Relaxed structures: I4/mmm NbGa3(001) on P6/mmm LaGa2(10-12)

5 cells of NbGa3(001) on 2 of LaGa2(10-12), with [2-10] along [1-210]; the film is strained by +2.4% and +1.4% in the plane and −0.9% along its normal. The learned potential PET-MAD placed the film on the substrate, for up to three pairs of terminations. DFT then relaxed up to 6 Å on each side of the interface, with the rest of the substrate held and the rest of the film rigid, and the same atoms of each slab alone.

The interface (73 Ga, 14 La and 15 Nb atoms), relaxed in r2SCAN+rVV10:
102
Lattice="8.5663 0 0 0 8.6544 0 0 0 38.4" pbc="T T F"
La 2.128 3.409 6.931
La 6.411 3.409 6.931
Ga 2.134 0.075 7.538
Ga 6.417 0.075 7.538
Ga 4.274 1.379 7.732
Ga 8.558 1.379 7.732
La 4.277 6.799 8.519
La 8.56 6.799 8.519
Ga 4.275 3.543 9.121
Ga 8.558 3.543 9.121
Ga 2.134 4.65 9.76
Ga 6.417 4.65 9.76
La 2.143 1.39 10.514
La 6.426 1.39 10.514
Ga 2.133 6.812 10.987
Ga 6.417 6.812 10.987
Ga 4.275 7.837 11.677
Ga 8.559 7.837 11.677
La 0 4.59 12.302
La 4.283 4.59 12.302
Ga 0 1.323 12.939
Ga 4.283 1.323 12.939
Ga 2.142 2.383 13.576
Ga 6.425 2.383 13.576
La 2.144 7.766 14.248
La 6.398 7.795 14.335
Ga 2.146 4.588 14.699
Ga 6.411 4.587 14.729
Ga 8.562 5.617 15.427
Ga 4.279 5.442 15.749
La 4.253 2.148 15.929
La 8.563 2.308 16.164
Ga 4.222 7.798 16.743
Ga 0.021 7.91 16.66
Ga 6.389 0.057 17.762
La 1.936 5.698 17.913
La 6.625 5.707 17.943
Ga 2.178 0.062 18.131
Ga 4.308 4.021 18.149
Ga 6.236 2.375 18.508
Ga 2.316 2.563 18.479
Ga 0.001 3.616 18.904
Ga 0.167 7.881 19.836
Ga 3.746 1.028 20.33
Nb 6.301 0.203 20.691
Nb 4.555 3.632 20.707
Ga 5.387 6.275 20.665
Nb 1.129 1.831 20.804
Ga 7.149 2.776 20.846
Ga 2.004 4.513 20.774
Nb 2.824 7.193 20.762
Nb 8.035 5.384 20.897
Ga 1.983 0.171 22.826
Ga 7.14 7.146 22.846
Ga 4.55 7.994 22.845
Ga 7.996 1.01 22.866
Ga 5.401 1.888 22.871
Ga 2.848 2.74 22.858
Ga 0.3 3.66 22.942
Ga 6.269 4.535 22.911
Ga 3.703 5.404 22.884
Ga 1.129 6.309 22.867
Ga 6.274 0.177 25.02
Ga 1.136 1.915 25.039
Ga 4.561 3.651 25.031
Ga 7.988 5.384 25.043
Ga 2.844 7.122 25.025
Nb 3.711 1.059 25.054
Nb 7.122 2.772 25.064
Nb 2.001 4.518 25.075
Nb 5.409 6.251 25.067
Nb 0.278 7.975 25.075
Ga 1.991 0.188 27.238
Ga 7.987 1.054 27.238
Ga 5.418 1.919 27.238
Ga 2.847 2.785 27.238
Ga 0.278 3.65 27.238
Ga 6.274 4.516 27.238
Ga 3.705 5.381 27.238
Ga 1.134 6.247 27.238
Ga 7.131 7.112 27.238
Ga 4.56 7.978 27.238
Nb 6.277 0.191 29.334
Nb 1.137 1.922 29.334
Nb 4.564 3.653 29.334
Nb 7.99 5.384 29.334
Nb 2.851 7.115 29.334
Ga 3.708 1.058 29.425
Ga 7.134 2.789 29.425
Ga 1.994 4.52 29.425
Ga 5.421 6.251 29.425
Ga 0.281 7.981 29.425
Ga 1.991 0.197 31.585
Ga 7.986 1.057 31.58
Ga 5.418 1.928 31.585
Ga 2.846 2.787 31.58
Ga 0.278 3.659 31.585
Ga 6.273 4.518 31.58
Ga 3.704 5.389 31.585
Ga 1.133 6.249 31.58
Ga 7.131 7.12 31.585
Ga 4.56 7.98 31.58

The strained slab of I4/mmm NbGa3(001) alone (45 Ga and 15 Nb atoms), relaxed in r2SCAN+rVV10:
60
Lattice="8.5663 0 0 0 8.6544 0 0 0 25.6" pbc="T T F"
Ga 3.677 1.05 7.241
Ga 7.105 2.782 7.241
Ga 1.965 4.512 7.242
Ga 5.391 6.243 7.243
Ga 0.25 7.974 7.241
Nb 6.247 0.187 7.686
Nb 1.108 1.915 7.686
Nb 4.535 3.645 7.686
Nb 7.962 5.377 7.685
Nb 2.82 7.109 7.686
Ga 1.964 0.184 9.718
Ga 7.96 1.051 9.719
Ga 5.391 1.916 9.718
Ga 2.821 2.781 9.719
Ga 0.252 3.647 9.718
Ga 6.248 4.512 9.718
Ga 3.677 5.377 9.717
Ga 1.108 6.243 9.719
Ga 7.105 7.109 9.717
Ga 4.534 7.975 9.718
Ga 6.248 0.185 11.867
Ga 1.108 1.916 11.866
Ga 4.534 3.647 11.867
Ga 7.961 5.377 11.867
Ga 2.821 7.108 11.867
Nb 3.678 1.051 11.952
Nb 7.104 2.781 11.952
Nb 1.964 4.512 11.952
Nb 5.391 6.243 11.95
Nb 0.252 7.974 11.952
Ga 1.964 0.184 14.11
Ga 7.959 1.051 14.11
Ga 5.39 1.915 14.11
Ga 2.819 2.781 14.11
Ga 0.251 3.646 14.11
Ga 6.246 4.512 14.11
Ga 3.677 5.377 14.11
Ga 1.106 6.243 14.11
Ga 7.104 7.108 14.11
Ga 4.533 7.974 14.11
Nb 6.25 0.187 16.206
Nb 1.11 1.918 16.206
Nb 4.536 3.649 16.206
Nb 7.963 5.38 16.206
Nb 2.823 7.111 16.206
Ga 3.68 1.054 16.297
Ga 7.107 2.785 16.297
Ga 1.967 4.516 16.297
Ga 5.393 6.247 16.297
Ga 0.254 7.978 16.297
Ga 1.963 0.193 18.457
Ga 7.959 1.053 18.451
Ga 5.39 1.924 18.457
Ga 2.819 2.784 18.451
Ga 0.25 3.655 18.457
Ga 6.245 4.514 18.451
Ga 3.677 5.386 18.457
Ga 1.105 6.245 18.451
Ga 7.103 7.117 18.457
Ga 4.532 7.976 18.451

The interface (73 Ga, 14 La and 15 Nb atoms), relaxed in r2SCAN+rVV10:
102
Lattice="8.5663 0 0 0 8.6544 0 0 0 38.4" pbc="T T F"
Ga 2.138 8.523 6.823
Ga 6.421 8.523 6.823
Ga 4.279 1.042 7.37
Ga 8.562 1.042 7.37
La 4.281 6.599 7.538
La 8.564 6.599 7.538
Ga 4.28 3.385 8.372
Ga 8.563 3.385 8.372
Ga 2.138 4.506 8.967
Ga 6.421 4.506 8.967
La 2.144 1.42 9.573
La 6.427 1.42 9.573
Ga 2.139 6.849 9.858
Ga 6.422 6.849 9.858
Ga 4.28 7.809 10.72
Ga 8.563 7.809 10.72
La 0.004 4.635 11.414
La 4.287 4.635 11.414
Ga 0 1.323 11.993
Ga 4.283 1.323 11.993
Ga 2.142 2.383 12.63
Ga 6.425 2.383 12.63
La 2.142 7.77 13.267
La 6.425 7.77 13.267
Ga 2.145 4.424 14.005
Ga 6.427 4.444 14.042
Ga 4.274 5.529 14.528
Ga 0.011 5.518 14.598
La 4.315 2.312 15.322
La 8.556 2.331 15.294
Ga 0.003 7.699 15.65
Ga 4.282 7.622 15.764
Ga 2.146 0.185 16.289
Ga 6.417 0.07 16.394
La 2.187 5.544 17.181
La 6.408 5.452 17.297
Ga 2.131 2.202 17.918
Ga 0.16 3.694 18.457
Ga 4.176 3.433 18.625
La 0.007 8.588 18.593
Ga 6.481 2.279 18.691
La 4.294 8.586 18.668
Ga 6.36 6.863 20.446
Ga 2.888 5.191 20.489
Nb 2.012 2.55 20.811
Ga 7.946 3.337 20.831
Nb 0.292 5.916 20.908
Ga 4.58 1.763 20.991
Nb 5.425 4.33 20.95
Nb 7.092 0.814 21.138
Nb 3.767 7.741 21.139
Ga 1.207 8.584 21.207
Ga 1.141 4.249 23.007
Ga 0.272 1.696 23.134
Ga 6.261 2.538 23.147
Ga 3.687 3.46 23.055
Ga 7.157 5.139 23.057
Ga 4.624 5.989 23.07
Ga 2.015 6.781 23.107
Ga 7.976 7.668 23.115
Ga 2.89 0.844 23.155
Ga 5.462 8.558 23.152
Ga 7.148 0.794 25.301
Nb 4.565 1.666 25.294
Ga 2.001 2.534 25.272
Nb 8.011 3.4 25.277
Ga 5.433 4.256 25.274
Nb 2.857 5.113 25.268
Ga 0.295 5.987 25.261
Nb 6.293 6.841 25.297
Ga 3.724 7.706 25.274
Nb 1.159 8.582 25.294
Ga 2.86 0.791 27.465
Ga 0.289 1.658 27.465
Ga 6.286 2.522 27.465
Ga 3.715 3.388 27.465
Ga 1.147 4.253 27.465
Ga 7.142 5.119 27.465
Ga 4.573 5.984 27.465
Ga 2.002 6.85 27.465
Ga 8 7.715 27.465
Ga 5.429 8.581 27.465
Nb 7.146 0.794 29.561
Nb 2.006 2.525 29.561
Nb 5.432 4.256 29.561
Nb 0.292 5.987 29.561
Nb 3.719 7.718 29.561
Ga 4.576 1.661 29.652
Ga 8.002 3.392 29.652
Ga 2.863 5.123 29.652
Ga 6.289 6.854 29.652
Ga 1.149 8.585 29.652
Ga 2.859 0.8 31.812
Ga 0.288 1.66 31.806
Ga 6.286 2.531 31.812
Ga 3.715 3.391 31.806
Ga 1.146 4.262 31.812
Ga 7.141 5.122 31.806
Ga 4.573 5.993 31.812
Ga 2.002 6.852 31.806
Ga 7.999 7.723 31.812
Ga 5.428 8.583 31.806

The interface (73 Ga, 14 La and 15 Nb atoms), relaxed in r2SCAN+rVV10:
102
Lattice="8.5663 0 0 0 8.6544 0 0 0 38.4" pbc="T T F"
Ga 2.138 8.523 6.706
Ga 6.421 8.523 6.706
Ga 4.279 1.042 7.253
Ga 8.562 1.042 7.253
La 4.281 6.599 7.421
La 8.564 6.599 7.421
Ga 4.28 3.385 8.255
Ga 8.563 3.385 8.255
Ga 2.138 4.506 8.85
Ga 6.421 4.506 8.85
La 2.144 1.42 9.456
La 6.427 1.42 9.456
Ga 2.139 6.849 9.741
Ga 6.422 6.849 9.741
Ga 4.28 7.809 10.604
Ga 8.563 7.809 10.604
La 0.004 4.635 11.297
La 4.287 4.635 11.297
Ga 0 1.323 11.877
Ga 4.283 1.323 11.877
Ga 2.142 2.383 12.513
Ga 6.425 2.383 12.513
La 2.142 7.77 13.15
La 6.425 7.77 13.15
Ga 2.152 4.462 13.91
Ga 6.43 4.455 13.888
Ga 0.021 5.541 14.44
Ga 4.283 5.562 14.399
La 0.061 2.319 15.114
La 4.249 2.295 15.084
Ga 0.036 7.611 15.704
Ga 4.272 7.62 15.685
Ga 6.443 0.097 16.178
Ga 2.152 0.13 16.255
La 6.461 5.502 17.048
Ga 6.395 2.309 17.333
La 2.135 5.526 17.354
Ga 2.18 2.185 17.804
Ga 4.304 3.46 18.137
Ga 8.508 3.387 18.246
La 8.492 0.183 18.563
La 4.411 8.595 18.589
Ga 8.302 5.182 20.28
Ga 5.785 6.101 20.287
Ga 1.72 1.618 20.561
Ga 7.507 2.453 20.577
Ga 4.972 3.297 20.582
Ga 2.382 4.213 20.569
Ga 3.126 6.728 20.601
Ga 0.744 7.515 20.942
Ga 6.581 8.615 20.86
Ga 4.098 0.894 21.175
Ga 0.627 3.381 22.635
Nb 6.658 4.236 22.63
Ga 4.104 5.101 22.622
Nb 8.389 0.774 22.8
Ga 7.509 6.792 22.805
Nb 3.167 2.568 22.895
Nb 1.535 5.916 22.894
Nb 4.955 7.662 22.858
Ga 5.813 1.673 23.038
Ga 2.375 8.533 22.977
Ga 1.504 1.656 25.025
Ga 7.545 2.516 25.018
Ga 4.934 3.402 25.026
Ga 2.37 4.237 25.019
Ga 8.376 5.092 25.009
Ga 5.808 5.962 25.003
Ga 3.259 6.797 25.037
Ga 0.665 7.684 25.04
Ga 6.681 8.548 25.037
Ga 4.089 0.763 25.079
Nb 5.808 1.636 27.145
Nb 0.668 3.367 27.145
Nb 4.094 5.098 27.145
Nb 7.521 6.829 27.145
Nb 2.381 8.56 27.145
Ga 8.378 0.771 27.287
Ga 3.238 2.502 27.287
Ga 6.665 4.233 27.287
Ga 1.525 5.963 27.287
Ga 4.951 7.694 27.287
Ga 4.096 0.772 29.4
Ga 1.526 1.635 29.398
Ga 7.523 2.503 29.4
Ga 4.953 3.366 29.398
Ga 2.383 4.233 29.4
Ga 8.379 5.097 29.398
Ga 5.809 5.964 29.4
Ga 3.24 6.828 29.398
Ga 0.67 7.695 29.4
Ga 6.666 8.559 29.398
Nb 8.378 0.771 31.398
Nb 3.238 2.502 31.398
Nb 6.665 4.233 31.398
Nb 1.525 5.964 31.398
Nb 4.951 7.695 31.398
Ga 5.809 1.632 31.923
Ga 0.669 3.363 31.923
Ga 4.096 5.094 31.923
Ga 7.522 6.825 31.923
Ga 2.382 8.556 31.923

The strained slab of I4/mmm NbGa3(001) alone (45 Ga and 15 Nb atoms), relaxed in r2SCAN+rVV10:
60
Lattice="8.5663 0 0 0 8.6544 0 0 0 25.6" pbc="T T F"
Ga 4.136 0.782 7.091
Ga 1.566 1.647 7.095
Ga 7.562 2.513 7.091
Ga 4.993 3.378 7.095
Ga 2.423 4.243 7.091
Ga 8.419 5.109 7.095
Ga 5.849 5.974 7.091
Ga 3.279 6.84 7.095
Ga 0.709 7.705 7.091
Ga 6.706 8.571 7.095
Ga 5.849 1.647 9.236
Ga 0.709 3.378 9.236
Ga 4.136 5.109 9.237
Ga 7.562 6.84 9.237
Ga 2.422 8.571 9.236
Nb 8.419 0.782 9.328
Nb 3.279 2.513 9.328
Nb 6.706 4.243 9.328
Nb 1.566 5.974 9.328
Nb 4.992 7.705 9.328
Ga 4.136 0.782 11.497
Ga 1.565 1.647 11.495
Ga 7.562 2.513 11.497
Ga 4.992 3.378 11.495
Ga 2.422 4.244 11.497
Ga 8.418 5.109 11.495
Ga 5.849 5.974 11.497
Ga 3.279 6.84 11.495
Ga 0.709 7.705 11.497
Ga 6.705 8.571 11.495
Nb 5.848 1.647 13.632
Nb 0.709 3.378 13.632
Nb 4.135 5.109 13.632
Nb 7.562 6.84 13.632
Nb 2.422 8.571 13.632
Ga 8.419 0.782 13.775
Ga 3.279 2.513 13.775
Ga 6.705 4.244 13.775
Ga 1.566 5.974 13.775
Ga 4.992 7.705 13.775
Ga 4.137 0.783 15.887
Ga 1.567 1.646 15.885
Ga 7.564 2.514 15.887
Ga 4.994 3.377 15.885
Ga 2.424 4.244 15.887
Ga 8.42 5.108 15.885
Ga 5.85 5.975 15.887
Ga 3.28 6.839 15.885
Ga 0.711 7.706 15.887
Ga 6.707 8.569 15.885
Nb 8.419 0.782 17.885
Nb 3.279 2.513 17.885
Nb 6.705 4.244 17.885
Nb 1.566 5.975 17.885
Nb 4.992 7.706 17.885
Ga 5.85 1.643 18.41
Ga 0.71 3.374 18.41
Ga 4.136 5.105 18.41
Ga 7.563 6.836 18.41
Ga 2.423 8.566 18.41
